Relaxed surfaces of Ta2CoAl8 (P4/mmm)

Miller indices refer to the conventional cell with roughly a = 4.0 Å, c = 10.4 Å. A slab's termination, or an adsorbate's site, needn't be the most stable one. Unless it was free, the lattice is the bulk crystal's, which may come from another functional.

A (113) slab (40 Al, 5 Co and 10 Ta atoms), relaxed in r2SCAN:
55
Lattice="5.6834 0 0 2.8417 13.478 0 0 0 24.2662" pbc="T T F"
Al 1.425 0.046 7.305
Al 4.258 0.046 7.305
Al 2.842 2.456 7.473
Al 1.41 4.871 7.611
Al 4.274 4.871 7.611
Al 5.683 7.282 7.706
Ta 5.683 2.427 7.831
Al 4.259 9.732 7.771
Al 7.108 9.732 7.771
Co 5.683 11.701 7.791
Ta 2.842 7.29 8.081
Al 4.26 11.721 9.56
Al 7.107 11.721 9.56
Ta 2.842 0.695 9.841
Al 5.683 0.665 9.796
Co 2.842 9.852 9.919
Al 1.429 3.122 9.964
Al 4.255 3.122 9.964
Al 2.842 5.528 10.083
Ta 5.683 5.533 10.163
Al 4.294 7.971 10.189
Al 7.073 7.971 10.189
Al 4.268 9.983 11.806
Al 7.099 9.983 11.806
Al 5.683 12.402 11.945
Ta 2.842 12.366 11.953
Al 1.421 1.347 12.133
Al 4.263 1.347 12.133
Co 5.683 8.086 12.133
Ta 2.842 3.806 12.313
Al 5.683 3.769 12.321
Al 1.416 6.189 12.46
Al 4.268 6.189 12.46
Al 4.294 8.2 14.077
Al 7.073 8.2 14.077
Ta 5.683 10.639 14.103
Al 2.842 10.644 14.184
Co 2.842 6.32 14.347
Al 4.255 13.05 14.302
Al 7.112 13.05 14.302
Ta 5.683 1.998 14.425
Al 2.842 2.029 14.47
Al 1.424 4.451 14.706
Al 4.26 4.451 14.706
Ta 2.842 8.882 16.185
Ta 2.842 0.267 16.435
Co 5.683 4.47 16.476
Al 1.425 6.44 16.496
Al 4.259 6.44 16.496
Al 5.683 8.889 16.56
Al 4.274 11.301 16.655
Al 7.093 11.301 16.655
Al 5.683 0.237 16.794
Al 1.417 2.647 16.961
Al 4.267 2.647 16.961

A (112) slab (80 Al, 10 Co and 20 Ta atoms), relaxed in r2SCAN:
110
Lattice="11.3668 0 0 0 11.8861 0 0 0 27.3789" pbc="T T F"
Co 11.366 11.685 7.502
Al 1.434 9.882 7.938
Al 9.932 9.881 7.938
Al 4.312 9.801 8.031
Al 7.056 9.801 8.032
Al 0 7.506 8.25
Al 5.684 7.495 8.275
Al 1.411 5.153 8.582
Al 4.262 5.161 8.594
Al 7.106 5.161 8.596
Al 9.956 5.153 8.585
Ta 2.823 7.546 8.646
Ta 8.544 7.544 8.648
Al 2.845 2.804 8.876
Al 8.523 2.802 8.88
Al 1.418 0.44 9.178
Al 9.948 0.439 9.18
Al 4.304 0.484 9.153
Al 7.066 0.484 9.153
Ta 0 2.837 9.217
Ta 5.685 2.858 9.256
Co 2.909 10.578 9.84
Co 8.459 10.577 9.842
Al 1.411 8.714 10.545
Al 9.954 8.713 10.545
Al 4.283 8.68 10.573
Al 7.088 8.679 10.574
Al 2.842 6.263 10.932
Al 8.525 6.262 10.94
Ta 0 6.282 10.968
Ta 5.684 6.263 10.989
Al 1.418 3.893 11.22
Al 4.25 3.89 11.239
Al 7.116 3.889 11.245
Al 9.95 3.892 11.225
Al -0.001 1.487 11.505
Ta 2.836 1.479 11.49
Al 5.685 1.483 11.524
Ta 8.532 1.477 11.498
Al 1.445 10.983 11.736
Al 4.274 10.986 11.745
Al 7.096 10.985 11.748
Al 9.92 10.981 11.739
Co 5.688 9.166 12.431
Co 11.363 9.183 12.397
Al 1.394 7.349 13.109
Al 4.289 7.339 13.125
Al 7.085 7.337 13.132
Al 9.966 7.347 13.116
Al 0.002 4.947 13.424
Al 5.681 4.942 13.439
Ta 2.836 4.973 13.402
Ta 8.531 4.966 13.415
Al 1.417 2.548 13.681
Al 4.263 2.546 13.689
Al 7.108 2.545 13.698
Al 9.946 2.546 13.689
Al 2.844 0.15 13.94
Ta 5.689 0.119 13.977
Al 8.523 0.145 13.955
Ta 11.361 0.126 13.963
Al 1.44 9.642 14.247
Al 4.236 9.64 14.254
Al 7.131 9.63 14.27
Al 9.926 9.632 14.263
Co 2.837 7.813 14.948
Co 8.529 7.795 14.982
Al 1.429 5.994 15.631
Al 4.251 5.992 15.634
Al 7.08 5.996 15.643
Al 9.972 5.997 15.64
Al 2.84 3.61 15.855
Ta 5.689 3.613 15.889
Al 8.526 3.605 15.874
Ta 11.36 3.615 15.881
Al 1.409 1.204 16.134
Al 4.275 1.203 16.139
Al 7.107 1.199 16.159
Al 9.942 1.201 16.154
Al 0 10.716 16.439
Ta 2.841 10.716 16.39
Al 5.683 10.716 16.447
Ta 8.525 10.696 16.411
Al 1.437 8.3 16.805
Al 4.242 8.299 16.806
Al 7.114 8.264 16.834
Al 9.938 8.265 16.834
Co 0.066 6.401 17.537
Co 5.616 6.401 17.538
Ta 2.84 2.234 18.123
Ta 8.525 2.256 18.162
Al 1.459 4.608 18.226
Al 4.221 4.608 18.226
Al 7.107 4.653 18.201
Al 9.943 4.653 18.199
Al 0.002 2.29 18.498
Al 5.68 2.289 18.503
Ta 5.702 9.433 18.733
Ta 11.347 9.435 18.731
Al 1.419 11.818 18.783
Al 4.263 11.817 18.785
Al 7.114 11.825 18.797
Al 9.935 11.826 18.794
Al 2.841 9.484 19.104
Al 8.525 9.472 19.129
Al 1.469 7.178 19.347
Al 4.213 7.177 19.347
Al 7.091 7.096 19.441
Al 9.96 7.097 19.441
Co 8.526 5.293 19.877

A (001) slab (32 Al, 4 Co and 8 Ta atoms), relaxed in r2SCAN with the first 22 atoms held:
44
Lattice="5.6834 0 0 0 5.6834 0 0 0 33.8275" pbc="T T F"
Ta 0 0 11.992
Al 2.842 0 12.026
Al 0 2.842 12.026
Ta 2.842 2.842 11.992
Al 1.421 1.421 13.965
Al 4.263 1.421 13.965
Al 1.421 4.263 13.965
Al 4.263 4.263 13.965
Ta 0 0 15.938
Al 2.842 0 15.905
Al 0 2.842 15.905
Ta 2.842 2.842 15.938
Al 1.421 1.421 17.889
Al 4.263 1.421 17.889
Al 1.421 4.263 17.889
Al 4.263 4.263 17.889
Co 0 0 19.185
Co 2.842 2.842 19.185
Al 1.421 1.421 20.48
Al 4.263 1.421 20.48
Al 1.421 4.263 20.48
Al 4.263 4.263 20.48
Al 3.875 1.033 7.489
Al 1.033 1.808 7.489
Al 4.65 3.875 7.489
Al 1.808 4.65 7.489
Co 0 0 8.717
Co 2.842 2.842 8.717
Al 1.504 1.338 10.003
Al 4.345 1.504 10.003
Al 1.338 4.18 10.003
Al 4.18 4.345 10.003
Al 2.842 0 22.43
Al 0 2.842 22.43
Ta 0 0 22.454
Ta 2.842 2.842 22.454
Al 1.421 1.421 24.417
Al 4.263 1.421 24.417
Al 1.421 4.263 24.417
Al 4.263 4.263 24.417
Ta 0 0 26.218
Ta 2.842 2.842 26.218
Al 2.842 0 26.535
Al 0 2.842 26.535
